Relaxed surfaces of In2S3 (Ia-3)

Miller indices refer to the conventional cell with roughly a = 12.2 Å. A slab's termination, or an adsorbate's site, needn't be the most stable one. Unless it was free, the lattice is the bulk crystal's, which may come from another functional.

A (111) slab (48 In and 72 S atoms), relaxed in r2SCAN+rVV10 with the first 40 atoms held:
120
Lattice="17.2883 0 0 8.6441 14.9721 0 0 0 24.1179" pbc="T T F"
S 6.704 3.876 10.699
S 10.58 3.868 10.699
S 8.648 7.229 10.699
S 8.182 0.272 11.093
S 12.962 6.95 11.093
S 4.789 7.75 11.093
S 4.784 0.012 11.461
S 14.886 4.137 11.461
S 16.822 7.495 11.454
S 6.262 10.823 11.461
S 19.675 10.82 11.454
S 15.369 11.628 11.454
In 10.371 1.498 11.705
In 4.756 5.241 11.705
In 10.805 8.233 11.705
In 19.449 8.233 11.705
In 14.693 8.984 11.705
In 17.722 12.727 11.705
In 8.644 4.991 12.059
In 17.288 4.991 12.059
In 12.966 12.477 12.059
In 21.61 12.477 12.059
In 2.595 0.997 12.413
In 6.483 1.749 12.413
In 15.127 1.749 12.413
In 12.532 4.74 12.413
In 6.917 8.483 12.413
In 8.21 12.226 12.413
S 17.755 2.486 12.664
S 19.691 5.844 12.657
S 12.504 9.97 12.657
S 10.564 13.325 12.664
S 19.67 14.131 12.657
S 23.546 14.133 12.664
S 12.5 2.231 13.025
S 4.326 3.032 13.025
S 9.106 9.709 13.025
S 8.64 2.753 13.419
S 6.708 6.113 13.419
S 10.584 6.106 13.419
S 17.393 2.326 7.025
S 10.606 13.719 7.025
S 23.866 13.9 7.025
S 8.202 2.703 7.509
S 10.846 5.751 7.509
S 6.884 6.517 7.509
S 4.323 2.084 7.632
S 13.322 2.702 7.632
S 8.287 10.186 7.632
S 15.002 5.99 7.814
S 21.888 9.997 7.814
S 14.974 13.957 7.814
In 0 0 8.124
In 10.787 3.297 8.217
In 6.106 3.982 8.217
In 9.04 7.693 8.217
In 13.614 0.321 8.448
In 2.116 3.021 8.448
In 10.203 11.629 8.448
In 8.291 0.393 8.557
In 12.803 6.984 8.557
In 4.839 7.596 8.557
In 15.62 3.464 8.663
In 23.767 11.795 8.663
In 12.478 14.685 8.663
S 10.802 0.817 8.852
S 3.951 5.209 8.852
S 11.18 8.946 8.852
In 16.732 7.386 8.975
S 19.094 8.265 8.957
S 14.899 9.276 8.957
In 19.814 10.798 8.975
In 15.319 11.76 8.975
S 17.872 12.403 8.957
S 17.765 4.69 9.525
S 12.468 12.215 9.525
S 21.633 13.04 9.525
S 1.893 0.932 9.909
S 15.535 1.173 9.909
S 8.505 12.867 9.909
S 19.042 8.808 14.209
S 15.395 9.049 14.209
S 17.428 12.087 14.209
S 16.812 5.291 14.593
S 21.588 11.914 14.593
S 13.465 12.739 14.593
In 17.844 2.595 15.143
In 10.614 13.193 15.143
In 23.407 14.156 15.143
S 2.389 0.705 15.161
S 15.483 1.716 15.161
S 8.06 12.551 15.161
S 6.108 1.035 15.266
S 13.338 4.772 15.266
S 6.487 9.165 15.266
In 18.956 6.517 15.455
In 13.454 10.269 15.455
In 19.454 13.158 15.455
In 12.45 2.386 15.561
In 4.485 2.998 15.561
In 8.997 9.589 15.561
In 15.173 6.96 15.67
In 20.963 9.66 15.67
In 15.729 13.324 15.67
In 8.248 2.288 15.901
In 11.182 5.999 15.901
In 6.502 6.685 15.901
In 17.288 9.981 15.994
S 19.574 3.992 16.304
S 10.958 10.996 16.304
S 21.332 14.956 16.304
S 21.255 7.279 16.486
S 12.965 7.898 16.486
S 17.645 14.767 16.486
S 10.404 3.464 16.609
S 6.442 4.23 16.609
S 9.086 7.278 16.609
S 17.184 7.656 17.093
S 19.354 11.054 17.093
S 15.326 11.234 17.093

A (211) slab (48 In and 72 S atoms), relaxed in r2SCAN+rVV10 with the first 58 atoms held:
120
Lattice="10.5869 0 0 0 17.2883 0 0 0 30.1553" pbc="T T F"
In 2.119 8.21 11.638
S 9.788 13.428 11.617
In 1.764 4.322 11.889
S 4.695 9.106 11.901
In 1.764 12.966 11.889
S 9.42 16.826 11.877
In 1.41 0.434 12.139
S 4.328 12.504 12.161
S 8.217 6.708 12.728
S 8.224 10.584 12.73
S 2.363 15.369 12.742
In 5.648 6.917 12.886
S 3.124 2.386 13.011
S 3.124 6.262 13.004
In 4.939 14.693 13.387
S 8.217 2.402 13.536
In 5.648 2.161 13.638
In 5.648 10.805 13.638
S 0.799 8.64 13.848
S 0.404 4.326 14.127
In 9.177 12.532 14.134
S 6.259 16.822 14.12
In 8.822 0 14.384
S 5.899 4.789 14.375
In 8.822 8.644 14.384
S 1.159 12.5 14.393
S 0.799 0.467 14.649
In 8.468 4.756 14.635
S 6.653 12.962 14.642
S 6.259 8.648 14.92
In 1.41 6.483 15.131
In 1.41 15.127 15.131
S 9.428 14.886 15.232
In 2.119 2.595 15.381
S 3.933 11.026 15.764
S 3.933 14.902 15.757
In 1.41 10.371 15.882
S 4.695 1.92 16.026
S 9.42 6.704 16.038
S 9.428 10.58 16.041
S 2.73 4.784 16.608
In 5.648 16.854 16.629
S 8.224 0.462 16.891
In 5.293 4.322 16.879
S 2.363 8.182 16.868
In 5.293 12.966 16.879
In 4.939 9.078 17.13
S 7.857 3.86 17.151
S 1.166 1.94 17.721
S 5.891 6.725 17.733
S 1.159 15.352 17.718
In 9.177 15.561 17.877
S 6.653 11.03 18.002
S 6.653 14.906 17.995
In 8.468 6.049 18.378
S 1.159 11.047 18.527
In 9.177 2.161 18.628
In 9.177 10.805 18.628
S 1.367 4.042 7.139
S 5.119 2.316 7.606
S 10.417 11.246 7.903
S 4.506 10.954 8.397
In 2.67 2.435 8.469
In 2.002 5.796 8.671
In 2.046 11.222 8.826
S 7.828 17.21 8.809
S 2.915 8.05 9.02
S 7.397 13.04 9.133
S 8.47 4.123 9.211
In 6.01 3.922 9.282
S 7.932 8.92 9.343
In 5.363 0.363 9.389
S 2.865 0.212 9.545
In 5.397 8.828 9.468
S 2.519 13.671 9.478
In 4.974 13.122 9.767
S 3.432 4.237 10.062
In 9.192 11.265 10.07
S 5.892 6.287 10.22
In 8.443 6.523 10.18
In 8.106 15.154 10.36
In 8.602 1.716 10.641
S 0.433 6.338 10.661
S 0.451 2.345 10.799
S 5.655 15.465 11.004
S 6.097 2.08 11.109
S 1.186 10.524 11.125
S 4.124 17.11 18.73
S 9.792 8.182 18.973
S 3.967 12.925 19.089
In 2.238 3.705 19.157
In 1.787 8.688 19.333
In 1.531 13.502 19.412
S 4.891 3.726 19.461
S 9.469 13.443 19.532
In 1.648 17.253 19.588
S 10.126 4.216 19.731
S 2.344 6.165 19.834
S 4.401 9.135 19.784
S 9.575 0.094 20.013
In 4.732 15.087 20.231
In 4.936 6.481 20.295
In 5.843 11.154 20.339
In 4.659 1.502 20.553
S 7.505 6.318 20.85
S 2.27 1.937 21.138
S 2.223 15.229 21.139
S 8.274 10.524 21.189
In 9.418 8.239 21.449
In 8.273 13.903 21.637
S 1.249 9.145 21.791
S 5.938 13.228 21.789
S 5.793 16.997 21.794
In 8.944 4.48 21.897
In 8.241 0.256 22.163
In 2.035 6.799 22.287
S 4.351 6.382 22.739
S 7.836 2.568 22.873
S 10.24 6.315 23.035
S 9.09 15.497 23.222

A (332) slab (64 In and 96 S atoms), relaxed in r2SCAN+rVV10 with the first 73 atoms held:
160
Lattice="17.2883 0 0 0 20.2723 0 0 0 26.04" pbc="T T F"
In 0 8.293 10.921
In 8.644 8.293 10.921
S 9.106 13.108 11.051
S 4.784 3.286 11.199
In 10.371 4.792 11.18
In 12.532 8.108 11.314
S 2.402 9.238 11.362
In 9.078 1.107 11.832
In 6.483 5.162 11.835
In 15.127 5.162 11.835
S 0.004 15.789 11.799
S 6.725 20.253 11.776
S 11.03 19.457 11.917
S 14.906 19.461 11.924
In 2.595 4.422 11.966
S 0.467 5.932 11.953
S 6.708 9.635 12.065
S 10.584 9.628 12.067
S 13.433 16.372 12.096
In 4.322 0.921 12.225
In 12.966 0.921 12.225
S 4.326 6.532 12.214
S 4.318 15.583 12.236
S 12.5 5.744 12.353
S 1.936 12.48 12.384
S 15.348 12.487 12.383
S 11.026 2.654 12.526
S 14.902 2.658 12.532
S 8.178 16.183 12.496
In 6.049 17.693 12.484
In 16.854 0.736 12.617
In 2.161 16.953 12.614
In 10.805 16.953 12.614
S 1.92 1.862 12.673
S 8.64 6.326 12.65
S 6.242 12.878 13.087
In 13.4 14.007 13.135
S 3.86 18.829 13.25
In 15.561 17.323 13.269
S 16.826 9.007 13.398
In 0 13.822 13.528
In 8.644 13.822 13.528
S 0.462 18.637 13.657
S 13.428 8.815 13.806
In 1.727 10.321 13.787
In 3.888 13.637 13.92
S 11.047 14.766 13.968
S 8.648 1.045 14.405
S 15.369 5.51 14.383
In 0.434 6.635 14.438
In 6.483 10.691 14.441
In 15.127 10.691 14.441
S 2.386 4.714 14.523
S 6.262 4.717 14.53
In 11.239 9.951 14.572
S 9.111 11.461 14.56
S 4.789 1.628 14.703
S 1.94 15.157 14.673
S 15.352 15.164 14.672
S 12.962 0.84 14.842
In 4.322 6.45 14.831
In 12.966 6.45 14.831
S 12.971 12.061 14.82
S 3.855 11.273 14.959
S 6.704 18.016 14.989
S 10.58 18.009 14.99
S 16.822 1.44 15.102
In 14.693 2.949 15.09
S 2.382 8.183 15.132
S 6.258 8.187 15.138
In 2.161 2.209 15.221
In 10.805 2.209 15.221
In 8.21 6.265 15.223
S 1.844 0.837 7.073
S 15.41 0.919 7.336
S 11.758 3.533 7.354
S 5.99 1.446 7.739
S 16.906 17.663 8.048
In 13.853 2.656 8.263
In 3.7 1.951 8.524
S 13.321 17.835 8.546
S 9.307 20.049 8.468
In 10.426 1.974 8.613
In 0.104 2.258 8.575
In 1.614 19.169 8.614
S 15.49 14.242 8.828
S 2.288 13.767 8.888
S 8.742 10.27 9.104
S 6.389 14.007 9.098
In 15.308 19.384 9.136
S 2.093 3.705 9.249
S 15.64 3.996 9.262
In 0.416 15.53 9.288
In 6.198 19.889 9.308
S 4.676 10.782 9.388
In 11.176 18.801 9.459
S 13.013 10.143 9.57
S 17.058 10.548 9.552
S 12.609 0.994 9.712
In 4.283 15.198 9.73
In 13.493 15.576 9.685
S 2.515 17.062 9.738
S 6.657 6.925 9.766
S 10.596 6.899 9.779
S 6.251 17.398 9.776
In 14.822 11.931 9.95
S 10.512 16.372 9.945
In 2.179 11.459 10.043
S 3.696 20.179 9.996
S 8.7 3.086 10.148
In 8.14 15.493 10.111
S 0.123 0.283 10.182
In 10.813 11.325 10.167
In 6.97 11.692 10.393
S 14.97 7.306 10.518
S 12.588 13.361 10.51
In 4.91 8.555 10.637
S 10.546 7.45 15.065
S 0.053 11.876 15.217
In 7.096 2.516 15.742
S 15.049 18.508 15.801
S 12.648 4.036 15.911
S 8.213 14.605 15.948
In 4.8 19.589 15.942
In 0.28 19.095 16.139
S 9.118 3.972 16.266
In 12.422 19.08 16.367
In 8.654 19.425 16.486
S 4.757 14.296 16.556
In 10.359 15.975 16.605
S 2.317 0.221 16.743
In 9.077 12.251 16.922
In 6.458 16.345 16.854
In 15.132 16.194 16.998
S 0.054 6.558 17.085
S 14.799 10.529 17.114
S 6.803 11.163 17.134
In 2.521 15.587 17.119
S 11.059 10.416 17.269
In 13.007 12.514 17.284
S 10.701 0.4 17.359
S 6.679 0.561 17.371
In 4.025 11.992 17.395
S 4.232 6.509 17.527
S 13.264 7.115 17.467
In 10.776 7.97 17.487
S 4.256 17.511 17.524
In 6.026 8.491 17.601
S 12.686 16.863 17.624
S 0.332 16.963 17.567
In 2.199 8.124 17.656
In 15.624 8.241 17.664
In 16.989 11.981 17.716
S 8.33 7.217 17.834
S 10.893 13.715 17.928
S 8.536 17.327 18.007
S 15.071 13.782 18.114
S 1.902 13.262 18.226
S 4.049 9.799 18.588
S 0.327 9.624 18.691

A (211) slab (48 In and 72 S atoms), relaxed in r2SCAN+rVV10 with the first 58 atoms held:
120
Lattice="10.5869 0 0 0 17.2883 0 0 0 30.4154" pbc="T T F"
In 8.468 6.483 11.527
In 8.468 15.127 11.527
S 5.899 6.242 11.629
In 9.177 11.239 11.778
S 0.404 2.382 12.161
S 0.404 6.258 12.153
In 8.468 1.727 12.279
S 5.899 1.936 12.437
S 1.166 10.564 12.423
S 5.891 15.348 12.434
In 2.119 8.21 13.025
S 9.788 13.428 13.004
In 1.764 4.322 13.276
S 4.695 9.106 13.288
In 1.764 12.966 13.276
S 9.42 16.826 13.264
In 1.41 0.434 13.526
S 4.328 12.504 13.548
S 8.217 6.708 14.115
S 8.224 10.584 14.117
S 2.363 15.369 14.129
In 5.648 6.917 14.273
S 3.124 2.386 14.399
S 3.124 6.262 14.391
In 4.939 14.693 14.774
S 8.217 2.402 14.923
In 5.648 2.161 15.025
In 5.648 10.805 15.025
S 0.799 8.64 15.235
S 0.404 4.326 15.514
In 9.177 12.532 15.521
S 6.259 16.822 15.507
In 8.822 0 15.771
S 5.899 4.789 15.762
In 8.822 8.644 15.771
S 1.159 12.5 15.781
S 0.799 0.467 16.036
In 8.468 4.756 16.022
S 6.653 12.962 16.029
S 6.259 8.648 16.307
In 1.41 6.483 16.518
In 1.41 15.127 16.518
S 9.428 14.886 16.619
In 2.119 2.595 16.768
S 3.933 14.902 17.144
S 3.933 11.026 17.151
In 1.41 10.371 17.269
S 4.695 1.92 17.413
S 9.42 6.704 17.425
S 9.428 10.58 17.428
S 2.73 4.784 17.995
In 5.648 16.854 18.016
S 8.224 0.462 18.278
In 5.293 4.322 18.267
S 2.363 8.182 18.255
In 5.293 12.966 18.267
S 7.857 3.86 18.538
In 4.939 9.078 18.517
S 8.548 1.6 6.851
S 9.443 14.587 6.941
S 7.736 10.576 7.086
In 9.343 16.815 7.912
In 8.609 12.633 8.077
S 1.174 0.136 8.381
S 1.079 3.914 8.375
In 9.373 3.07 8.524
In 8.917 9.164 8.657
S 4.824 2.039 9.019
S 9.496 6.789 8.955
S 4.814 15.308 9.03
S 10.485 11.087 9.252
In 2.445 15.756 9.631
In 1.281 6.01 9.842
S 4.594 11.112 9.778
In 2.314 2.163 9.92
S 8.081 17.148 10.096
In 2.201 10.769 10.174
S 2.758 8.118 10.266
S 7.595 12.987 10.366
S 8.183 3.835 10.541
In 5.429 0.009 10.567
In 5.542 3.775 10.743
S 2.202 13.543 10.729
In 5.258 8.859 10.879
S 7.831 9.13 10.955
In 4.878 13.47 10.988
S 3.088 4.362 11.051
S 2.941 0.177 11.42
S 5.882 6.762 19.018
S 1.259 1.883 19.079
S 0.942 15.433 19.084
S 6.653 14.899 19.316
S 6.635 10.935 19.513
In 9.032 15.594 19.581
In 9.435 2.166 19.845
S 1.261 11.053 19.854
In 9.285 10.852 20.002
S 3.973 16.95 20.029
In 8.465 6.004 20.126
S 3.765 13.218 20.229
S 4.696 3.647 20.707
In 2.047 3.807 20.691
In 1.644 8.426 20.672
S 9.726 8.426 20.828
In 1.221 13.524 20.764
S 9.333 13.191 21.011
S 10.131 4.271 21.109
S 4.12 9.209 21.138
In 1.469 17.188 21.113
S 9.529 0.108 21.407
In 4.976 6.401 21.361
In 5.088 11.5 21.515
S 2.536 6.232 21.693
In 4.545 1.351 21.803
In 4.615 15.085 21.976
S 7.181 6.188 22.277
S 2.215 1.908 22.517
S 2.044 15.133 22.552
S 5.842 17.021 23.021
S 5.721 13.119 23.146

A (321) slab (64 In and 96 S atoms), relaxed in r2SCAN+rVV10 with the first 55 atoms held:
160
Lattice="10.5869 0 0 -3.529 26.4083 0 0 0 27.4116" pbc="T T F"
S 3.933 19.388 11.381
S 5.891 5.679 11.534
S 7.462 12.488 11.713
S -1.159 19.795 11.712
S 4.328 23.676 11.922
In 8.468 6.509 11.961
In 1.41 19.713 11.961
S 9.42 4.084 12.108
In -1.41 25.842 12.125
In 5.648 17.45 12.286
In 8.822 10.375 12.45
In 1.764 23.579 12.45
In 1.41 3.299 12.614
S 8.224 16.665 12.791
In 4.939 21.316 12.774
In 5.648 1.036 12.938
In -1.41 14.24 12.938
S -0.799 23.482 12.977
S 8.217 0.955 13.188
S -0.404 8.262 13.186
S 1.166 15.071 13.366
S 3.124 1.362 13.519
S 2.73 5.251 13.736
S 4.688 8.178 13.704
S 4.688 12.559 13.724
S 2.363 21.361 13.707
In 2.119 7.922 13.759
S -0.404 12.069 13.911
In 2.119 12.735 13.919
S 6.259 19.368 13.904
In 5.293 5.659 14.083
In -1.764 18.863 14.083
In 4.939 24.992 14.247
S 0.799 18.358 14.263
S -3.124 25.657 14.255
In 8.468 3.396 14.408
S 7.857 6.067 14.431
S 2.37 25.167 14.442
S 5.899 3.139 14.462
S 4.695 16.365 14.459
S 7.462 9.956 14.648
S 5.891 22.656 14.801
S 0.404 3.056 14.98
S 2.37 10.363 14.979
In 4.939 10.282 15.228
S 7.857 14.244 15.189
In -2.119 23.486 15.228
In 2.119 16.41 15.392
S -1.166 21.061 15.375
In 9.177 8.019 15.553
In 1.764 0.943 15.717
In 5.293 14.147 15.717
In 1.41 20.276 15.881
In 8.468 11.884 16.042
S 1.166 7.234 16.059
S 6.715 24.213 6.953
S 1.156 5.003 7.113
S 3.292 11.36 7.109
S 1.585 0.741 7.18
S 7.122 5.51 7.358
S 1.148 25.156 7.552
In 9.867 0.171 7.711
S 7.963 10.907 7.72
S 3.86 18.083 7.653
S -0.771 22.143 7.703
S 0.976 8.778 7.817
In -1.422 24.658 7.799
S 4.371 2.659 7.884
In 9.377 5.02 7.861
S 3.906 21.965 7.924
In 5.507 11.371 7.955
S -0.795 18.043 7.955
In 1.601 22.796 8.211
S 2.354 15.028 8.263
In 1.486 17.382 8.297
S 9.513 2.597 8.507
In 1.793 2.921 8.519
S 4.313 6.873 8.547
S 6.086 13.768 8.799
In 4.706 15.954 8.88
In 5.424 0.682 9.074
In 5.495 4.634 9.057
In 1.855 6.617 9.108
In 9.366 9.004 9.071
In 4.937 19.803 9.122
In 5.527 23.552 9.182
In 2.358 10.408 9.261
S 4.534 25.945 9.304
In 8.582 12.6 9.481
S -0.719 6.571 9.82
S 6.574 17.719 9.818
S 4.821 10.445 10.207
S 6.575 21.462 10.176
S -2.334 24.41 10.15
S -0.853 14.685 10.314
In -1.429 17.455 10.316
In -1.406 22.025 10.291
S -0.248 10.907 10.388
S 2.389 4.329 10.48
S 1.196 21.991 10.537
S 6.371 2.426 10.668
In 1.716 14.864 10.745
In 8.852 1.839 10.837
S 1.182 17.432 10.826
In 4.87 7.912 10.855
S 7.502 8.693 10.99
S 0.773 1.294 11.082
S 2.44 12.503 11.14
In 4.977 12.939 11.15
S 2.362 8.253 11.164
S 1.14 25.817 11.177
S 4.298 15.491 11.326
In 2.066 4.887 16.179
S 2.749 14.048 16.31
In 5.668 17.847 16.369
S -2.371 17.872 16.394
S -0.349 25.124 16.41
S 4.775 5.503 16.737
S 3.03 18.392 16.928
S 2.39 22.48 16.857
In 2.155 25.164 16.901
In 5.471 3.086 16.992
S 8.098 3.078 17.024
S -0.699 10.053 17.032
S 5.978 11.936 17.027
S 0.195 16.145 17.089
S 2.9 2.72 17.246
S 4.685 25.147 17.155
In 8.362 15.352 17.387
S 4.218 8.695 17.539
In -2.197 20.261 17.5
S 8.266 6.975 17.704
In 5.011 22.356 17.681
S 5.905 15.655 17.827
S -2.901 22.912 17.79
In 1.693 9.424 17.877
S 5.967 19.951 17.884
S 0.574 0.219 18.091
S 5.594 0.871 18.346
S -1.155 13.227 18.31
In 8.115 0.897 18.429
In 1.284 14.048 18.416
S 0.26 19.97 18.548
In 5.895 7.039 18.582
In -1.368 24.666 18.629
In 1.375 17.615 18.716
S 0.509 4.857 18.833
In 4.89 10.702 18.88
In 0.645 2.485 18.977
In 8.596 4.606 19.06
In 8.975 8.965 19.147
S 2.574 11.568 19.086
In 1.719 22.226 19.257
S 0.601 8.472 19.93
S 4.017 22.283 19.994
S 6.442 5.144 20.077
S 6.652 9.289 20.056
S 1.968 15.744 20.131
S 0.305 23.992 20.215
S 9.069 2.178 20.306

A (321) slab (64 In and 96 S atoms), relaxed in r2SCAN+rVV10 with the first 56 atoms held:
160
Lattice="10.5869 0 0 -3.529 26.4083 0 0 0 27.2447" pbc="T T F"
S 7.462 12.488 11.334
S -1.159 19.795 11.333
S 4.328 23.676 11.543
In 8.468 6.509 11.582
In 1.41 19.713 11.582
S 9.42 4.084 11.729
In -1.41 25.842 11.746
In 5.648 17.45 11.907
In 8.822 10.375 12.071
In 1.764 23.579 12.071
In 1.41 3.299 12.235
S 8.224 16.665 12.412
In 4.939 21.316 12.395
In 5.648 1.036 12.56
In -1.41 14.24 12.56
S -0.799 23.482 12.598
S 8.217 0.955 12.809
S -0.404 8.262 12.807
S 1.166 15.071 12.987
S 3.124 1.362 13.14
S 4.688 8.178 13.325
S 4.688 12.559 13.346
S 2.363 21.361 13.328
S 2.73 5.251 13.357
In 2.119 7.922 13.38
S -0.404 12.069 13.532
In 2.119 12.735 13.54
S 6.259 19.368 13.525
In 5.293 5.659 13.704
In -1.764 18.863 13.704
S 0.799 18.358 13.884
In 4.939 24.992 13.868
S -3.124 25.657 13.876
In 8.468 3.396 14.029
S 5.899 3.139 14.083
S 7.857 6.067 14.052
S 4.695 16.365 14.08
S 2.37 25.167 14.063
S 7.462 9.956 14.269
S 5.891 22.656 14.422
S 0.404 3.056 14.601
S 2.37 10.363 14.6
In 4.939 10.282 14.849
S 7.857 14.244 14.811
In -2.119 23.486 14.849
In 2.119 16.41 15.013
S -1.166 21.061 14.996
In 9.177 8.019 15.174
In 1.764 0.943 15.338
In 5.293 14.147 15.338
In 1.41 20.276 15.502
S 1.166 7.234 15.68
In 8.468 11.884 15.663
In 2.119 4.809 15.827
In 5.648 18.013 15.827
S 2.73 14.05 15.865
S -0.128 22 6.537
In 5.388 11.281 6.759
S 1.697 25.01 7.11
S 8.18 10.973 7.264
S 3.872 18.02 7.293
S 1.409 9.327 7.414
S -0.814 17.929 7.541
S 4.389 21.883 7.572
In 2.019 22.437 7.625
In -0.536 24.132 7.605
S 3.69 2.471 7.838
S 2.322 14.964 7.917
In 1.485 17.322 7.868
S 9.666 2.794 7.951
S 4.14 6.703 8.129
S 6.007 13.705 8.307
In -1.028 9.216 8.416
In 4.718 15.863 8.468
In 1.387 2.715 8.56
S 5.071 25.866 8.593
In 1.714 7.065 8.735
In 5.062 19.683 8.799
In 6.203 0.033 8.927
S -0.751 6.811 8.882
In 8.475 12.642 9.048
In 4.361 4.435 9.245
In 5.414 23.563 9.282
S -2.148 24.385 9.345
S 4.817 10.46 9.408
S 6.613 17.752 9.449
In 2.275 10.428 9.452
In -1.399 17.338 9.921
S 6.371 2.239 10.01
S -0.839 14.668 9.956
S 1.146 22.019 9.991
S 1.974 4.642 10.114
S -0.293 10.923 10.089
S 6.664 21.527 10.124
In 8.888 2.057 10.208
In 1.754 14.949 10.427
S 1.191 17.479 10.401
In 4.982 7.968 10.477
In -1.455 22.153 10.517
S 7.466 8.602 10.604
S 0.776 1.263 10.671
In 5.026 12.796 10.677
S 2.441 8.297 10.846
S 2.474 12.555 10.8
S 1.146 25.705 10.775
S 4.344 15.476 10.911
S 3.913 19.436 10.998
S 5.79 5.558 11.055
S 8.178 17.902 16.019
S -0.38 25.184 16.003
S 4.751 5.692 16.286
S 3.152 18.352 16.416
S 8.114 3.051 16.531
S 2.734 22.13 16.537
S 5.949 11.97 16.563
S 3.124 2.672 16.72
S -0.737 10.032 16.677
S 4.526 25.038 16.708
In 8.516 15.46 16.953
S 0.389 16.297 17.048
In 1.995 25.025 16.998
In 5.588 3.347 17.065
S 0.222 0.361 17.239
In -2.098 20.381 17.223
In 5.284 22.632 17.202
S 8.44 6.789 17.283
S 5.927 15.673 17.292
S 4.304 9.033 17.361
In 1.742 9.366 17.39
S 6.01 20.065 17.501
S -2.719 23.028 17.468
S -1.182 13.32 17.883
In 8.282 0.905 17.955
In 1.316 13.882 17.99
S 0.202 19.921 17.97
S 5.787 0.913 18.1
In 6.04 7.074 18.13
S 0.75 4.496 18.344
In -1.393 25.138 18.36
In 1.893 17.744 18.547
In 8.848 4.374 18.578
S 2.285 11.64 18.613
In 4.801 11.22 18.705
In 9.123 8.746 18.822
In 0.972 2.091 18.948
In 2.052 21.766 18.919
S 0.963 23.977 19.13
S 6.4 4.764 19.239
S 0.798 8.354 19.465
S 6.826 9.036 19.585
S 2.521 15.531 19.633
In 5.009 15.08 19.659
S 4.535 22.554 19.662
S 6.446 17.176 19.836
S 9.151 2.129 19.93
In 5.089 20.158 19.964
S 2.397 0.43 20.06
S 2.647 19.567 20.112
S 5.683 12.854 20.325
S 6.364 18.614 21.33
